Relaxed structures from a DFT study of Se on C's site in SiC (P63mc); 4H polytype, hexagonal (h) C site, neutral

They can include metastable forms, forms that only their symmetry keeps from distorting, and reference structures, such as a clean host or a free molecule. Many lattices were held, and may come from another functional.

A supercell with the defect (35 C, 1 Se and 36 Si atoms), relaxed in r2SCAN:
72
Lattice="9.228 0 0 4.614 7.9917 0 0 0 10.0714" pbc="T T T"
Si 12.298 5.329 0.001
Si 7.696 7.986 0.005
C 1.566 2.671 1.846
C 7.672 2.673 1.826
C 4.62 7.961 1.846
C 4.618 2.663 1.879
C 6.153 5.322 1.879
C 9.237 5.327 1.877
C 12.302 5.327 1.876
C 7.692 7.989 1.897
C 10.771 7.982 1.877
Si 9.231 1.772 2.221
Si 3.094 1.774 2.525
Si 6.151 1.766 2.502
Si 4.611 4.439 2.509
Si 7.696 4.444 2.502
Si 10.771 4.444 2.505
Si 6.162 7.087 2.525
Si 9.234 7.099 2.52
Si 12.302 7.094 2.505
C 6.122 1.724 4.366
C 3.132 1.776 4.417
C 4.575 4.46 4.379
C 7.718 4.49 4.366
C 10.782 4.458 4.408
C 6.179 7.053 4.417
C 9.238 7.096 4.411
C 12.294 7.078 4.407
Se 9.134 1.828 4.455
Si 6.149 0 5.035
Si 3.079 5.325 5.032
Si 9.225 5.327 5.035
Si 7.702 7.983 5.04
Si 4.699 2.718 5.081
Si 1.798 2.787 5.134
Si 6.147 5.225 5.081
Si 4.635 7.702 5.134
Si 7.145 2.977 5.272
C 6.152 0 6.919
C 3.08 5.325 6.925
C 9.226 5.324 6.919
C 7.699 7.985 6.921
C 4.577 2.644 6.962
C 1.563 2.674 6.958
C 7.71 2.651 7.005
C 6.149 5.367 6.962
C 4.616 7.962 6.958
Si 6.128 3.564 7.49
Si 10.766 6.214 7.547
Si 1.556 0.876 7.551
Si 4.608 0.887 7.561
Si 7.688 0.881 7.555
Si 3.095 3.555 7.588
Si 9.232 3.554 7.555
Si 4.619 6.195 7.588
Si 7.686 6.219 7.561
C 1.543 0.883 9.44
C 7.69 0.877 9.441
C 6.134 3.56 9.424
C 9.235 3.555 9.441
C 10.768 6.213 9.436
C 4.617 0.882 9.454
C 3.087 3.561 9.457
C 4.609 6.198 9.457
C 7.694 6.214 9.454
Si 1.557 2.673 10.032
Si 7.664 2.677 10.01
Si 4.614 7.968 10.032
Si 4.625 2.666 10.066
Si 6.153 5.315 10.066
Si 9.234 5.329 10.064
Si 10.767 7.983 10.064

A supercell with the defect (127 C, 1 Se and 128 Si atoms), relaxed in r2SCAN:
256
Lattice="12.304 0 0 6.152 10.6556 0 0 0 20.1428" pbc="T T T"
Si 6.153 -0.001 0.002
Si 10.766 7.989 0.002
C 1.564 2.676 1.84
C 10.746 2.675 1.831
C 6.154 10.626 1.84
C 3.077 -0.001 1.89
C 6.154 0.002 1.89
C 4.62 2.666 1.883
C 7.69 2.667 1.876
C 3.081 5.328 1.879
C 6.148 5.33 1.869
C 9.225 5.325 1.876
C 12.31 5.328 1.875
C 4.616 7.987 1.879
C 7.691 7.985 1.883
C 10.765 7.989 1.89
C 13.844 7.99 1.885
C 15.382 10.65 1.875
Si 12.307 1.775 2.222
Si 3.092 1.776 2.509
Si 6.161 1.78 2.532
Si 9.219 1.77 2.509
Si 4.621 4.443 2.516
Si 7.682 4.445 2.514
Si 10.768 4.452 2.509
Si 13.849 4.451 2.505
Si 6.154 7.098 2.516
Si 9.23 7.095 2.532
Si 12.306 7.104 2.52
Si 15.381 7.104 2.515
Si 7.699 9.755 2.509
Si 10.773 9.764 2.524
Si 13.844 9.767 2.52
Si 16.913 9.757 2.505
C 9.179 1.734 4.377
C 3.128 1.775 4.41
C 6.171 1.785 4.42
C 4.616 4.445 4.413
C 7.65 4.466 4.385
C 10.78 4.507 4.377
C 13.872 4.476 4.41
C 6.152 7.104 4.413
C 9.232 7.087 4.42
C 12.311 7.106 4.413
C 15.379 7.107 4.41
C 7.72 9.728 4.41
C 16.904 9.728 4.41
C 10.774 9.766 4.415
C 13.846 9.764 4.413
Se 12.208 1.834 4.458
Si 6.161 0.01 5.04
Si 9.221 0.001 5.041
Si 4.665 2.669 5.044
Si 6.15 5.33 5.039
Si 12.3 5.336 5.041
Si 3.1 5.353 5.045
Si 7.713 7.947 5.044
Si 4.605 7.96 5.045
Si 10.763 7.981 5.04
Si 13.837 7.996 5.041
Si 9.246 10.647 5.047
Si 7.723 2.714 5.08
Si 1.796 2.804 5.143
Si 9.202 5.276 5.08
Si 6.161 10.365 5.143
Si 10.195 2.995 5.286
C 9.227 0.003 6.928
C 4.613 2.669 6.932
C 3.08 5.333 6.933
C 6.152 5.328 6.934
C 12.302 5.327 6.928
C 4.612 7.986 6.933
C 7.686 7.991 6.932
C 10.77 7.994 6.926
C 13.843 7.991 6.927
C 9.232 10.654 6.928
C 12.304 10.651 6.926
C 7.644 2.648 6.965
C 1.569 2.678 6.967
C 10.784 2.654 7.013
C 9.219 5.376 6.965
C 6.156 10.622 6.967
Si 9.197 3.569 7.506
Si 1.548 0.881 7.568
Si 4.623 0.89 7.559
Si 7.677 0.891 7.569
Si 10.762 0.886 7.575
Si 6.144 3.547 7.577
Si 3.103 3.566 7.591
Si 12.303 3.555 7.575
Si 4.616 6.214 7.569
Si 7.689 6.223 7.577
Si 10.756 6.224 7.569
Si 13.84 6.218 7.561
Si 6.152 8.848 7.591
Si 9.23 8.87 7.559
Si 12.303 8.879 7.553
Si 15.377 8.879 7.561
C 9.213 3.558 9.448
C 12.301 8.878 9.449
C 1.535 0.887 9.454
C 4.612 0.888 9.453
C 7.689 0.884 9.46
C 10.762 0.88 9.462
C 3.08 3.554 9.47
C 6.144 3.556 9.467
C 12.306 3.555 9.462
C 4.61 6.215 9.46
C 7.68 6.217 9.467
C 10.767 6.215 9.46
C 13.84 6.215 9.454
C 6.149 8.871 9.47
C 9.225 8.877 9.453
C 15.378 8.877 9.454
Si 4.617 2.664 10.085
Si 7.692 2.669 10.073
Si 10.751 2.671 10.064
Si 13.84 2.666 10.08
Si 6.148 5.328 10.086
Si 9.223 5.321 10.073
Si 12.303 5.329 10.08
Si 15.378 5.332 10.083
Si 7.69 7.987 10.085
Si 10.766 7.989 10.075
Si 13.839 7.992 10.073
Si 16.912 7.989 10.083
Si 9.229 10.654 10.075
Si 12.305 10.654 10.075
Si 15.377 10.653 10.08
Si 18.452 10.654 10.08
C 0 0 11.965
C 3.076 0 11.962
C 6.15 -0.001 11.963
C 1.538 2.663 11.965
C 4.613 2.662 11.969
C 7.687 2.663 11.965
C 10.764 2.665 11.959
C 6.15 5.329 11.971
C 9.227 5.33 11.965
C 12.304 5.329 11.966
C 15.379 5.329 11.967
C 7.691 7.992 11.969
C 10.766 7.993 11.963
C 13.841 7.992 11.961
C 16.916 7.991 11.967
C 15.379 10.654 11.966
Si 3.077 1.776 12.592
Si 6.154 1.776 12.592
Si 9.227 1.778 12.589
Si 12.302 1.778 12.588
Si 4.614 4.44 12.595
Si 7.691 4.44 12.591
Si 10.765 4.441 12.589
Si 13.841 4.441 12.592
Si 6.152 7.105 12.595
Si 9.23 7.104 12.592
Si 12.304 7.105 12.591
Si 15.378 7.106 12.593
Si 7.691 9.769 12.592
Si 10.767 9.768 12.591
Si 13.841 9.768 12.591
Si 16.917 9.769 12.592
C 3.078 1.776 14.484
C 6.154 1.776 14.484
C 9.23 1.777 14.482
C 12.306 1.778 14.482
C 4.615 4.441 14.486
C 7.692 4.442 14.485
C 10.768 4.442 14.482
C 13.844 4.442 14.484
C 6.154 7.106 14.486
C 9.231 7.107 14.484
C 12.306 7.107 14.484
C 15.38 7.106 14.484
C 7.693 9.77 14.484
C 10.768 9.769 14.484
C 13.843 9.769 14.484
C 16.92 9.77 14.484
Si 0.001 0.001 15.101
Si 3.078 0 15.105
Si 6.153 0 15.106
Si 9.228 0.001 15.102
Si 1.539 2.664 15.101
Si 4.616 2.663 15.103
Si 7.69 2.664 15.102
Si 10.766 2.665 15.1
Si 3.076 5.33 15.103
Si 6.153 5.328 15.104
Si 9.229 5.33 15.102
Si 12.304 5.33 15.102
Si 4.614 7.993 15.103
Si 7.693 7.993 15.103
Si 10.767 7.993 15.106
Si 13.842 7.993 15.106
C 6.152 -0.001 16.994
C 1.54 2.664 16.988
C 4.616 2.662 16.989
C 7.688 2.662 16.988
C 10.765 2.665 16.987
C 3.076 5.33 16.988
C 6.152 5.328 16.991
C 9.229 5.33 16.988
C 12.305 5.33 16.989
C 4.613 7.991 16.988
C 7.693 7.991 16.989
C 10.767 7.992 16.994
C 13.841 7.992 16.992
C 6.153 10.654 16.988
C 9.231 10.654 16.992
C 15.378 10.654 16.989
Si 1.54 0.886 17.611
Si 4.615 0.887 17.623
Si 7.689 0.887 17.621
Si 10.763 0.886 17.609
Si 3.082 3.554 17.61
Si 6.152 3.551 17.618
Si 9.222 3.554 17.609
Si 12.304 3.554 17.609
Si 4.613 6.215 17.616
Si 7.69 6.215 17.618
Si 10.765 6.216 17.621
Si 13.842 6.216 17.618
Si 6.152 8.872 17.61
Si 9.229 8.878 17.623
Si 12.303 8.879 17.625
Si 15.379 8.878 17.618
C 1.539 0.884 19.505
C 4.613 0.886 19.518
C 7.688 0.886 19.515
C 10.763 0.884 19.501
C 3.088 3.556 19.499
C 6.15 3.551 19.51
C 9.214 3.557 19.496
C 12.303 3.552 19.501
C 4.612 6.214 19.508
C 7.688 6.213 19.51
C 10.764 6.214 19.515
C 13.843 6.215 19.511
C 6.151 8.863 19.499
C 9.227 8.877 19.518
C 12.302 8.878 19.52
C 15.379 8.875 19.511
Si 1.556 2.674 20.092
Si 4.62 2.664 20.137
Si 7.686 2.664 20.136
Si 10.746 2.674 20.092
Si 3.079 5.33 20.132
Si 6.149 5.328 20.132
Si 9.224 5.329 20.136
Si 12.306 5.33 20.131
Si 4.612 7.986 20.132
Si 7.692 7.984 20.137
Si 13.842 7.99 20.14
Si 6.151 10.632 20.092
Si 9.23 10.653 20.138
Si 15.378 10.65 20.131

A supercell with the defect (35 C, 1 Se and 36 Si atoms), relaxed in HSE06 with r2SCAN's correction to the forces for the k-mesh:
72
Lattice="9.2062 0 0 4.6031 7.9728 0 0 0 10.0483" pbc="T T T"
Si 4.608 2.66 -0.001
Si 6.133 5.304 -0.001
Si 12.263 5.317 0.006
Si 7.673 7.968 0.009
C 1.561 2.667 1.847
C 7.651 2.669 1.826
C 4.608 7.944 1.847
C 3.069 0 1.897
C 4.605 2.659 1.879
C 6.136 5.312 1.879
C 9.212 5.317 1.878
C 12.271 5.317 1.877
C 10.743 7.966 1.877
Si 9.21 1.773 2.22
Si 3.087 1.774 2.524
Si 6.137 1.767 2.501
Si 4.601 4.434 2.508
Si 7.678 4.438 2.501
Si 10.746 4.438 2.505
Si 6.148 7.075 2.524
Si 9.213 7.087 2.52
Si 12.274 7.083 2.505
C 6.112 1.73 4.36
C 3.129 1.78 4.411
C 4.569 4.458 4.374
C 7.703 4.488 4.36
C 10.759 4.457 4.402
C 6.169 7.046 4.41
C 9.221 7.088 4.405
C 12.269 7.072 4.402
Se 9.115 1.835 4.451
Si 6.135 0.007 5.028
Si 3.072 5.319 5.025
Si 9.204 5.321 5.028
Si 7.685 7.97 5.032
Si 4.685 2.716 5.072
Si 1.795 2.787 5.127
Si 6.132 5.223 5.072
Si 4.626 7.69 5.128
Si 7.126 2.977 5.266
C 6.135 0.003 6.908
C 4.565 2.641 6.95
C 1.558 2.671 6.948
C 3.071 5.315 6.913
C 9.203 5.315 6.908
C 6.133 5.357 6.949
C 4.604 7.947 6.948
C 7.679 7.969 6.91
C 7.689 2.648 6.995
Si 1.548 0.875 7.539
Si 4.593 0.886 7.549
Si 7.665 0.88 7.542
Si 9.206 3.547 7.542
Si 6.108 3.557 7.482
Si 7.664 6.205 7.549
Si 10.736 6.2 7.535
Si 3.083 3.548 7.576
Si 4.603 6.181 7.576
C 1.531 0.879 9.423
C 4.597 0.878 9.437
C 7.664 0.873 9.424
C 9.205 3.545 9.425
C 3.072 3.551 9.44
C 6.11 3.55 9.407
C 4.589 6.18 9.44
C 7.667 6.197 9.437
C 10.734 6.196 9.419
Si 1.548 2.667 10.014
Si 7.64 2.672 9.991
Si 9.207 5.318 10.046
Si 4.598 7.95 10.013
Si 10.736 7.965 10.046

A supercell with the defect (35 C, 1 Se and 36 Si atoms), relaxed in PBEsol with r2SCAN's correction to the forces for the k-mesh:
72
Lattice="9.2371 0 0 4.6185 7.9995 0 0 0 10.0796" pbc="T T T"
Si 4.62 2.667 0.001
Si 6.152 5.323 0
Si 12.303 5.334 0.006
Si 7.697 7.995 0.007
C 7.675 2.68 1.834
C 3.079 0 1.901
C 1.567 2.678 1.852
C 4.62 2.667 1.886
C 6.157 5.331 1.886
C 9.243 5.337 1.884
C 12.313 5.334 1.884
C 4.622 7.97 1.851
C 10.778 7.994 1.884
Si 9.241 1.779 2.224
Si 3.095 1.78 2.528
Si 6.157 1.773 2.509
Si 4.617 4.448 2.516
Si 7.705 4.454 2.509
Si 10.781 4.453 2.514
Si 6.168 7.102 2.528
Si 9.243 7.112 2.528
Si 12.314 7.107 2.513
C 6.13 1.741 4.379
C 3.136 1.783 4.422
C 4.593 4.468 4.392
C 7.727 4.508 4.377
C 10.795 4.475 4.415
C 6.193 7.077 4.42
C 9.252 7.114 4.42
C 12.307 7.095 4.413
Se 9.143 1.839 4.471
Si 6.157 0.007 5.047
Si 3.087 5.337 5.044
Si 9.238 5.341 5.046
Si 7.713 7.999 5.049
Si 4.684 2.714 5.08
Si 1.806 2.804 5.149
Si 6.153 5.264 5.081
Si 4.637 7.702 5.152
Si 7.171 2.979 5.275
C 6.156 0.002 6.931
C 3.081 5.334 6.936
C 9.236 5.332 6.93
C 7.705 7.996 6.93
C 1.563 2.679 6.972
C 4.588 2.652 6.966
C 7.711 2.66 7.016
C 6.158 5.368 6.965
C 4.619 7.975 6.973
Si 6.13 3.569 7.52
Si 1.552 0.878 7.562
Si 4.61 0.888 7.571
Si 7.692 0.882 7.564
Si 3.095 3.561 7.597
Si 9.237 3.559 7.566
Si 4.621 6.2 7.595
Si 7.69 6.224 7.571
Si 10.773 6.219 7.559
C 6.128 3.562 9.439
C 10.769 6.215 9.449
C 1.535 0.881 9.452
C 4.612 0.881 9.465
C 7.687 0.876 9.453
C 3.083 3.561 9.468
C 9.233 3.556 9.455
C 4.604 6.199 9.468
C 7.691 6.217 9.465
Si 1.551 2.676 10.043
Si 7.666 2.679 10.023
Si 4.612 7.976 10.042
Si 9.236 5.336 10.077
Si 10.771 7.991 10.077
